Relaxed structures: Os(0001) on HfC(110) (rock salt structure)

The metal film is strained to fit the substrate, and the learned potential PET-MAD placed it. DFT then relaxed the substrate's upper half and the film's two nearest planes, with the rest of the film rigid.

The substrate's slab alone (25 C and 25 Hf atoms), relaxed in r2SCAN+rVV10:
50
Lattice="-6.5481 4.6302 0 -3.2741 -9.2605 0 0 0 26.1549" pbc="T T F"
C -3.274 -6.946 5.5
C -6.548 -2.316 5.5
C -3.274 -2.316 5.5
C -6.548 2.315 5.5
C -3.274 2.315 5.5
Hf -6.548 -4.629 5.58
Hf -3.274 -4.629 5.58
Hf -6.548 0.001 5.58
Hf -3.274 0.001 5.58
Hf 0 0.001 5.58
C -8.186 -4.63 7.022
C -4.912 -4.63 7.022
C -1.638 -4.63 7.022
C -4.911 0.001 7.022
C -1.637 0.001 7.022
Hf -4.911 -6.945 7.056
Hf -8.185 -2.315 7.056
Hf -4.911 -2.315 7.056
Hf -1.637 -2.315 7.056
Hf -4.911 2.316 7.056
C -3.274 -6.945 8.716
Hf -6.548 -4.63 8.716
Hf -3.274 -4.63 8.716
C -6.548 -2.315 8.716
C -3.274 -2.315 8.716
Hf -6.548 0 8.716
Hf -3.274 0 8.716
Hf 0 0 8.716
C -6.548 2.315 8.716
C -3.274 2.315 8.716
Hf -4.912 -6.945 10.376
C -8.185 -4.629 10.41
C -4.911 -4.629 10.41
C -1.637 -4.629 10.41
Hf -8.186 -2.314 10.376
Hf -4.912 -2.314 10.376
Hf -1.637 -2.314 10.376
C -4.911 0.001 10.41
C -1.637 0.001 10.41
Hf -4.911 2.316 10.376
Hf -3.274 -9.259 11.852
C -3.274 -6.946 11.931
Hf -6.548 -4.629 11.852
Hf -3.274 -4.629 11.852
C -6.548 -2.316 11.931
C -3.274 -2.316 11.931
Hf -6.548 0.001 11.852
Hf -3.274 0.001 11.852
C -6.548 2.315 11.931
C -3.274 2.315 11.931

The strained film alone (48 Os atoms), relaxed in r2SCAN+rVV10:
48
Lattice="-6.5481 4.6302 0 -3.2741 -9.2605 0 0 0 26.1549" pbc="T T F"
Os -3.053 -7.259 14.244
Os -5.236 -5.716 14.244
Os -2.78 -4.558 14.244
Os -7.418 -4.172 14.244
Os -4.963 -3.015 14.244
Os -2.507 -1.857 14.244
Os -7.145 -1.471 14.244
Os -4.69 -0.314 14.244
Os -2.234 0.844 14.244
Os -6.873 1.23 14.244
Os -4.417 2.387 14.244
Os -6.6 3.931 14.244
Os -3.958 -8.54 16.349
Os -6.141 -6.997 16.349
Os -3.685 -5.839 16.349
Os -8.323 -5.454 16.349
Os -5.868 -4.296 16.349
Os -3.412 -3.138 16.349
Os -8.05 -2.753 16.349
Os -0.957 -1.981 16.349
Os -5.595 -1.595 16.349
Os -3.139 -0.438 16.349
Os -7.778 -0.052 16.349
Os -5.322 1.106 16.349
Os -3.054 -7.261 18.51
Os -5.237 -5.718 18.51
Os -2.781 -4.56 18.51
Os -7.42 -4.174 18.51
Os -4.964 -3.017 18.51
Os -2.509 -1.859 18.51
Os -7.147 -1.473 18.51
Os -4.691 -0.316 18.51
Os -2.236 0.842 18.51
Os -6.874 1.228 18.51
Os -4.419 2.385 18.51
Os -6.601 3.929 18.51
Os -3.964 -8.547 20.665
Os -6.147 -7.004 20.665
Os -3.691 -5.846 20.665
Os -8.329 -5.461 20.665
Os -5.874 -4.303 20.665
Os -3.418 -3.145 20.665
Os -8.056 -2.76 20.665
Os -0.963 -1.988 20.665
Os -5.601 -1.602 20.665
Os -3.145 -0.444 20.665
Os -7.784 -0.059 20.665
Os -5.328 1.099 20.665
